Relaxed structures: amorphous W45B40Ti9Mo6

A learned potential made each cell by melting and quenching, and DFT then relaxed it at 0 K.

A cell of the glass, with its volume free (40 B, 6 Mo, 9 Ti and 45 W atoms), relaxed in r2SCAN:
100
Lattice="10.6607 0 0 0 10.6607 0 0 0 10.6607" pbc="T T T"
B 8.581 0.584 0.137
W 7.64 9.036 0.142
W 7.653 5.686 0.494
W 0.049 1.826 0.627
W 3.104 5.505 0.636
B 0.843 8.941 0.581
W 4.996 10.021 0.583
Mo 8.172 2.692 0.733
B 0.709 5.784 0.926
W 2.953 8.247 0.87
B 5.926 1.729 0.973
B 1.092 4.075 1.192
B 2.095 1.82 1.377
B 5.782 5.295 1.434
B 2.621 3.546 1.845
W 9.8 10.058 1.892
Ti 5.214 7.354 2.03
B 6.335 9.157 2.137
W 4.141 1.844 2.212
W 1.792 10.424 2.167
Mo 9.628 4.863 2.26
Ti 7.135 0.479 2.353
W 0.312 7.601 2.409
B 3.198 6.656 2.548
W 8.224 7.951 2.461
W 6.694 3.281 2.683
W 4.252 4.689 2.799
W 9.274 2.088 3.097
W 1.565 5.291 3.131
W 1.171 2.481 3.33
W 6.907 5.821 3.395
Ti 4.688 9.931 3.54
W 2.493 8.272 3.692
B 0.122 0.478 3.785
B 5.699 1.608 3.82
B 9.199 6.39 3.785
B 6.412 8.292 3.759
B 0.459 9.428 3.924
B 9.677 8.193 4.137
B 7.445 1.836 4.428
B 2.748 3.837 4.36
W 8.681 10.281 4.544
W 2.305 0.225 4.741
B 6.52 0.358 4.685
W 5.237 3.729 4.877
Mo 4.821 6.924 4.886
B 0.986 4.124 5.003
Ti 8.418 4.252 4.957
W 0.241 6.472 5.221
Ti 7.889 7.344 5.342
B 2.565 7.252 5.625
B 3.583 8.921 5.575
W 10.189 1.962 5.725
B 6.483 5.44 5.677
W 4.818 1.351 5.808
B 9.693 8.646 5.84
W 5.855 9.306 5.981
Mo 2.401 2.444 6.065
W 2.716 5.178 6.185
W 1.295 8.942 6.286
B 4.953 5.305 6.57
B 8.075 9.198 6.603
B 1.238 0.562 6.672
W 7.507 0.896 6.8
B 8.703 3.28 6.888
B 4.24 3.622 6.93
W 0.172 4.322 7.121
B 1.436 6.886 7.152
W 9.86 10.396 7.259
Mo 6.499 3.657 7.49
Ti 6.442 6.704 7.521
W 3.776 7.548 7.529
W 3.405 10.266 7.57
B 5.493 0.437 7.685
Ti 9.678 7.66 7.882
B 2.404 3.758 7.994
B 1.258 10.431 8.239
W 8.629 5.298 8.303
W 1.017 1.971 8.435
W 4.182 2.069 8.459
Ti 6.318 9.223 8.575
W 9.019 2.215 8.715
W 4.186 5.051 8.708
W 1.494 8.415 9.037
B 8.325 10.605 9.023
Ti 1.46 5.667 9.136
B 6.488 5.191 9.202
B 7.793 7.25 9.393
B 3.863 8.867 9.467
W 6.541 1.157 9.593
B 7.561 3.86 9.638
B 3.238 7.054 9.641
W 10.324 10.258 9.857
Mo 5.42 7.107 10.049
W 2.537 0.278 10.206
W 10.082 4.235 10.23
W 2.576 3.068 10.255
B 4.459 1.576 10.621
W 5.498 3.704 10.637
W 9.859 7.272 10.624

A cell of the glass, with its volume free (40 B, 6 Mo, 9 Ti and 45 W atoms), relaxed in r2SCAN:
100
Lattice="10.6636 0 0 0 10.6636 0 0 0 10.6636" pbc="T T T"
B 3.736 4.248 0.081
W 4.679 8.284 0.051
W 10.562 1.257 0.391
W 8.101 10.515 0.445
W 3.656 0.017 0.486
B 3.038 6.771 0.478
B 1.277 10.005 0.467
W 2.401 2.488 0.925
W 7.708 4.713 0.88
W 5.141 5.744 0.907
B 5.952 9.861 1.031
B 7.479 2.052 1.201
W 5.282 3.121 1.191
B 9.203 2.866 1.364
Mo 7.634 7.437 1.478
W 9.973 9.082 1.616
W 2.008 8.297 1.797
W 2.165 5.115 1.877
W 10.065 6.176 2.108
B 3.818 7.065 2.195
B 3.702 0.937 2.402
Mo 1.582 0.279 2.64
W 6.005 1.023 2.55
W 0.379 3.043 2.744
B 6.346 4.857 2.715
W 9.067 0.902 2.781
Mo 4.338 9.354 2.854
W 7.313 9.497 3.027
B 7.958 5.655 3.073
W 7.914 3.266 3.174
W 3.47 2.723 3.539
B 5.702 3.294 3.496
W 4.346 5.074 3.521
W 5.836 7.183 3.509
B 0.883 5.85 3.753
B 9.514 9.596 3.813
W 0.522 8.185 3.998
B 2.426 9.271 4.276
B 1.647 1.896 4.39
Mo 8.517 7.501 4.365
B 5.838 10.408 4.529
W 9.627 4.868 4.562
W 2.81 6.911 4.57
W 3.618 0.462 4.881
B 0.28 2.655 5.004
W 1.853 4.263 4.987
Ti 0.33 0.25 5.084
Ti 6.851 4.948 5.125
B 6.66 8.726 5.171
W 6.014 1.987 5.255
B 4.936 6.268 5.377
W 8.136 10.45 5.435
W 8.822 2.388 5.488
W 4.46 8.654 5.573
W 0.402 6.34 6.178
B 8.546 6.3 6.241
B 0.074 3.625 6.371
B 7.985 8.288 6.412
Ti 4.32 4.132 6.485
W 10.087 8.841 6.547
W 2.027 1.856 6.649
B 2.584 5.775 6.638
B 4.237 1.601 6.793
B 6.767 3.474 6.823
B 3.954 6.805 6.799
Ti 2.036 8.971 6.772
W 5.904 10.404 6.808
W 6.319 7.046 6.978
B 9.503 0.233 7.331
B 0.596 0.144 7.364
W 8.845 4.415 7.415
B 5.545 2.306 7.595
W 7.642 1.567 7.662
Mo 1.574 4.324 7.931
B 4.142 8.081 8.093
W 10.389 2.128 8.177
B 0.664 7.631 8.191
W 3.871 10.373 8.184
B 0.197 5.818 8.308
W 9.132 7.021 8.384
W 7.866 9.473 8.358
B 5.737 8.842 8.73
Mo 6.196 4.052 8.946
Ti 3.701 2.655 9.04
Ti 3.695 5.852 8.984
B 9.012 0.65 9.235
W 1.818 0.605 9.281
Ti 10.442 9.531 9.267
B 8.277 5.051 9.445
B 1.343 2.761 9.632
W 6.78 6.789 9.635
W 2.312 8.487 9.652
Ti 5.974 0.827 9.764
W 8.311 2.687 9.935
B 2.145 4.298 10.131
W 0.869 6.482 10.285
B 8.547 8.306 10.266
B 6.731 8.997 10.281
Ti 10.424 4.186 10.457
B 9.074 6.35 10.6

A cell of the glass, with its volume free (40 B, 6 Mo, 9 Ti and 45 W atoms), relaxed in r2SCAN:
100
Lattice="10.6526 0 0 0 10.6526 0 0 0 10.6526" pbc="T T T"
W 1.297 0.934 0.039
Ti 3.195 2.812 0.061
B 8.993 5.036 0.052
Ti 9.989 9.539 0.064
W 5.736 1.652 0.16
W 8.19 7.149 0.184
B 9.856 1.981 0.358
Mo 8.021 0.629 0.5
B 2.624 6.661 0.464
W 1.945 8.876 0.578
B 3.962 5.211 0.658
B 7.98 9.056 1.202
B 5.071 3.616 1.3
B 4.02 8.964 1.278
Ti 6.981 4.918 1.515
B 9.937 0.903 1.636
W 3.399 0.407 1.692
Mo 2.017 4.892 1.691
B 1.46 6.978 1.768
W 9.908 5.408 2.048
Ti 5.915 9.596 2.042
W 8.722 2.861 2.139
W 0.879 2.511 2.191
Mo 10.257 8.019 2.285
Mo 3.964 6.886 2.525
Mo 6.244 1.704 2.681
W 0.713 10.398 2.746
W 3.597 2.82 2.815
W 7.691 7.485 2.929
B 5.467 3.945 2.999
W 8.514 10.366 2.95
B 8.272 4.983 3.532
B 2.303 1.092 3.565
B 9.812 1.49 3.573
Mo 3.117 9.027 3.638
B 7.142 3.615 3.724
B 1.691 4.141 3.706
W 1.157 6.465 3.988
B 9.365 6.395 4.089
B 0.724 1.53 4.224
B 5.843 7.806 4.158
B 0.997 8.769 4.157
W 3.618 4.979 4.345
W 6.196 5.634 4.267
W 4.362 0.575 4.404
Ti 10.196 3.728 4.406
B 3.059 7.092 4.849
W 6.714 9.721 4.813
W 7.894 1.742 4.928
W 9.67 8.661 5.005
W 5.334 2.922 5.138
Ti 2.329 2.639 5.338
B 1.283 4.651 5.342
W 1.606 10.607 5.472
B 3.587 9.593 5.838
B 6.008 0.857 5.978
W 8.11 4.227 6.045
W 7.635 7.163 6.013
W 10.283 1.513 6.187
W 10.3 6.139 6.186
W 4.76 7.642 6.19
Ti 1.57 8.182 6.39
W 2.57 5.773 6.74
B 10.314 9.924 6.727
W 5.529 5.039 6.788
W 3.918 0.852 7.025
W 7.976 10.504 6.999
B 8.471 2.188 7.254
B 6.52 8.712 7.289
B 1.754 1.77 7.38
W 0.496 3.82 7.369
B 3.564 9.292 7.519
W 6.331 2.435 7.652
W 3.49 3.416 7.726
W 9.416 8.335 8.139
B 0.732 6.604 8.166
B 7.168 4.563 8.264
Ti 1.384 10.263 8.341
B 4.302 6.046 8.352
B 5.014 8.505 8.377
W 9.202 5.589 8.496
W 6.602 6.781 8.537
B 5.708 0.563 8.636
W 9.971 1.347 8.847
B 2.759 1.429 8.906
W 2.75 7.699 8.881
B 7.435 0.931 9.008
B 4.512 1.895 9.009
B 1.626 2.796 9.017
B 0.698 8.324 9.118
B 8.68 10.293 9.114
W 2.436 5.095 9.467
W 6.774 9.389 9.599
Ti 8.196 3.089 9.701
W 5.335 4.333 9.706
W 4.012 10.225 9.665
B 7.408 5.217 9.926
W 0.206 3.788 10.38
W 0.257 6.628 10.431
W 4.752 7.257 10.517

A cell of the glass, with its volume free (40 B, 6 Mo, 9 Ti and 45 W atoms), relaxed in r2SCAN:
100
Lattice="10.6456 0 0 0 10.6456 0 0 0 10.6456" pbc="T T T"
W 1.493 9.731 0.04
B 10.636 3.326 0.163
Mo 4.211 6.296 0.241
Ti 8.573 7.741 0.198
W 4.32 9.184 0.34
Ti 8.108 0.446 0.367
B 6.587 9.36 0.521
B 9.924 9.564 0.45
B 6.151 4.983 0.738
W 10.335 5.347 0.784
B 10.458 0.55 0.992
B 2.619 7.931 1.016
W 3.499 0.921 1.44
Mo 6.59 2.602 1.482
Ti 4.102 3.746 1.538
W 6.262 7.331 1.53
W 1.515 3.081 1.788
W 2.201 5.81 1.794
B 7.63 9.009 1.833
W 9.524 2.487 2.02
Ti 0.521 8.072 2.046
B 2.624 9.495 2.017
W 7.798 5.077 2.405
W 6.024 10.529 2.352
W 9.304 10.138 2.656
W 1.191 0.491 2.943
W 4.072 7.906 2.906
B 4.917 1.907 2.959
B 4.142 5.611 3.03
B 7.921 1.242 3.077
B 3.037 2.142 3.269
W 8.508 7.457 3.293
W 0.08 4.941 3.403
B 6.044 6.469 3.552
B 2.198 9.136 3.715
B 0.372 2.616 3.773
W 5.626 4.01 3.796
W 3.876 0.1 4.132
W 1.892 6.914 4.207
B 7.665 10.539 4.151
W 2.735 4.224 4.272
W 8.634 3.291 4.353
B 8.964 5.624 4.41
W 6.283 8.7 4.543
B 4.189 2.405 4.6
B 8.553 9.214 4.624
W 0.141 8.938 4.746
W 6.303 1.413 4.77
B 10.407 6.7 4.858
B 1.809 10.348 5.014
W 10.129 1.103 5.3
B 0.274 3.413 5.321
W 4.524 6.247 5.26
B 1.059 5.349 5.442
W 7.091 5.57 5.391
Ti 2.11 1.886 5.479
B 6.901 3.264 5.803
W 3.246 8.555 5.754
B 2.558 5.943 6.069
W 8.818 7.659 6.21
B 8.143 1.951 6.284
B 2.891 0.028 6.448
Mo 9.781 5.111 6.42
W 4.8 3.716 6.466
W 7.881 10.201 6.602
Ti 5.048 10.518 6.605
B 9.675 2.87 6.682
W 1.769 4.05 7.073
W 0.952 7.238 7.088
W 5.834 7.849 7.104
W 0.807 10.295 7.082
B 5.84 5.554 7.369
B 7.547 6.27 7.446
B 0.672 1.967 7.474
Ti 6.329 1.704 7.673
W 7.616 3.978 7.806
W 3.681 6.144 8.027
Ti 3.189 1.721 8.08
B 3.559 3.942 8.249
Ti 9.128 1.32 8.292
B 7.846 7.833 8.329
Mo 3.346 9.34 8.367
B 0.849 5.469 8.522
B 1.243 8.804 8.631
W 10.311 3.662 8.732
W 9.358 6.247 8.799
W 9.692 9.071 8.842
Mo 6.593 9.544 8.951
B 4.791 7.845 9.19
W 6.519 6.298 9.462
W 5.266 3.774 9.576
B 7.113 2.366 9.717
B 3.131 0.402 9.919
W 1.164 1.671 9.89
W 1.401 7.057 9.935
B 10.189 0.207 9.986
Mo 5.303 0.976 10.028
W 2.231 4.314 10.004
B 3.389 2.316 10.352
W 8.227 4.112 10.503

A cell of the glass, with its volume free (40 B, 6 Mo, 9 Ti and 45 W atoms), relaxed in r2SCAN:
100
Lattice="10.6726 0 0 0 10.6726 0 0 0 10.6726" pbc="T T T"
W 0.099 3.577 0.017
B 8.866 6.437 0.072
B 2.918 0.935 0.233
W 8.032 2.582 0.395
Mo 6.668 5.181 0.425
B 7.189 7.314 0.43
W 3.91 9.549 0.428
B 7.783 0.165 0.598
W 5.205 1.179 0.644
W 10.541 7.757 0.921
B 8.783 4.604 1.048
W 1.903 5.438 1.092
W 1.187 10.34 1.185
B 6.077 3.127 1.272
B 10.233 5.584 1.296
Mo 10.003 1.428 1.598
Ti 4.663 6.998 1.703
W 6.637 9.028 1.701
Ti 2.093 2.456 1.843
W 4.392 4.288 2.155
W 8.196 6.664 2.31
B 4.496 9.224 2.424
W 2.289 8.234 2.61
W 7.625 0.662 2.795
W 10.245 3.959 2.822
B 6.211 5.607 2.831
Ti 9.657 9.447 2.802
W 7.484 3.767 2.89
B 2.797 6.064 3.021
W 5.407 1.909 3.14
W 0.235 6.525 3.309
B 5.692 10.238 3.374
Ti 3.322 0.212 3.454
B 1.223 9.971 3.482
B 6.242 7.164 3.6
B 9.043 2.307 3.768
B 3.478 2.591 3.811
Mo 0.495 1.364 3.878
W 2.021 4.215 3.976
B 9.239 7.612 4.182
W 4.543 5.782 4.395
W 4.562 8.534 4.449
B 7.385 2.194 4.577
W 7.476 8.842 4.613
Ti 7.859 5.918 4.844
B 2.376 9.042 4.79
B 0.186 4.992 4.907
B 4.2 1.634 5.122
W 5.498 3.592 5.102
B 1.683 10.643 5.084
W 8.923 0.597 5.225
W 2.107 6.727 5.243
W 0.051 8.974 5.212
B 7.661 3.84 5.333
W 6.023 0.449 5.483
B 6.089 7.198 5.491
W 2.169 2.225 5.757
W 9.868 3.206 5.897
B 3.254 4.511 5.998
B 8.99 7.825 5.961
B 3.346 8.338 6.26
B 1.252 4.384 6.39
W 3.401 10.543 6.49
W 10.309 6.164 6.55
B 8.283 4.735 6.734
W 0.436 0.422 6.861
W 7.326 2.455 6.96
Mo 4.401 6.418 7.004
W 5.495 8.868 6.974
Mo 4.507 2.47 7.237
Mo 8.511 9.824 7.307
W 7.475 7.133 7.361
B 2.584 3.596 7.535
B 9.222 1.539 7.563
W 1.636 8.218 7.602
Ti 6.29 4.973 8.105
W 0.649 2.728 8.183
B 3.979 4.366 8.275
B 10.507 9.533 8.348
W 1.7 5.489 8.573
B 3.365 7.185 8.725
B 6.649 9.572 8.695
W 4.71 0.281 8.799
Ti 10.039 7.34 8.803
B 3.534 8.967 8.809
Ti 9.001 4.657 8.916
W 7.369 0.964 9.115
W 1.928 10.62 9.067
B 7.669 6.581 9.489
W 9.94 0.7 9.618
W 5.653 3.079 9.615
W 5.513 7.779 9.641
Ti 2.942 2.949 9.807
W 8.388 8.914 10.039
B 0.209 9.275 10.027
W 4.075 5.515 10.075
B 0.201 5.895 10.275
W 2.102 7.815 10.357
B 6.22 9.994 10.357
B 1.201 1.6 10.519

A cell of the glass, with its volume free (40 B, 6 Mo, 9 Ti and 45 W atoms), relaxed in r2SCAN:
100
Lattice="10.6365 0 0 0 10.6365 0 0 0 10.6365" pbc="T T T"
W 8.314 0.729 0.095
W 10.253 2.872 0.109
W 3.487 5.612 0.065
B 4.707 7.487 0.107
W 7.384 8.377 0.107
Ti 3.612 0.456 0.229
B 7.841 2.832 0.324
B 6.186 10.43 0.297
W 10.156 7.69 0.599
W 2.504 8.265 0.629
Mo 0.89 5.256 1.196
Ti 5.786 1.881 1.274
W 1.975 2.275 1.315
W 6.136 6.2 1.342
Mo 8.556 4.773 1.506
B 0.588 9.284 1.719
B 8.367 7.065 1.763
W 5.006 9.062 1.766
W 10.142 0.587 2.02
B 2.615 6.121 2.099
W 4.066 4.189 2.238
B 6.396 4.085 2.259
W 7.279 10.342 2.405
W 2.379 10.541 2.441
B 3.911 1.776 2.562
Mo 8.025 2.439 2.572
B 1.895 3.858 2.671
Mo 1.535 7.834 3.128
W 9.354 8.814 3.075
Mo 10.504 3.23 3.202
W 4.191 6.839 3.342
W 9.807 6.17 3.403
Mo 7.009 7.56 3.387
B 5.739 5.252 3.539
B 0.835 1.268 3.558
B 3.55 9.009 3.553
Ti 4.699 0.313 4.131
B 6.967 1.122 4.124
W 5.578 2.917 4.12
W 1.851 5.283 4.179
B 5.207 8.784 4.171
Ti 2.649 2.401 4.26
W 9.266 0.87 4.559
B 10.48 4.439 4.848
Ti 7.713 4.835 4.83
B 10.591 8.004 4.793
W 1.318 10.176 4.857
B 0.602 1.797 5.215
B 7.587 2.428 5.195
W 7.233 9.786 5.191
B 1.42 7.349 5.302
B 9.77 9.476 5.316
W 4.228 4.782 5.38
W 5.811 7.24 5.741
W 8.548 7.566 5.684
W 3.332 8.426 5.71
B 6.196 1.323 5.773
B 3.201 0.049 5.983
Ti 9.433 3.096 6.322
W 10.389 5.905 6.296
B 2.017 1.218 6.414
W 1.533 3.425 6.523
W 4.12 2.023 6.592
W 2.216 5.965 6.782
B 8.959 9.663 6.823
W 5.165 10.164 6.854
B 5.674 5.316 6.991
B 8.445 4.975 7.082
B 7.259 6.176 7.079
W 0.444 8.543 7.07
W 0.012 0.691 7.186
W 6.588 3.346 7.216
B 4.31 6.377 7.189
Ti 7.864 0.958 7.581
B 4.833 8.075 7.568
Ti 7.154 8.539 7.788
W 3.833 4.251 8.344
W 2.655 10.088 8.265
B 10.379 2.686 8.398
B 0.764 6.847 8.364
W 8.972 6.669 8.554
W 3.028 7.363 8.755
Ti 2.012 2.028 8.928
W 0.782 4.723 8.88
W 5.039 1.582 8.977
W 5.844 6.444 8.977
W 8.512 3.952 9.07
W 9.348 9.503 9.09
B 10.063 1.172 9.229
B 6.994 10.214 9.313
B 0.972 8.425 9.382
W 4.927 9.265 9.448
B 7.032 2.309 9.467
B 1.277 6.722 10.079
B 2.197 3.813 10.255
B 9.72 5.435 10.345
B 7.715 5.823 10.268
B 3.769 2.934 10.448
W 5.927 4.082 10.371
W 0.805 10.518 10.454
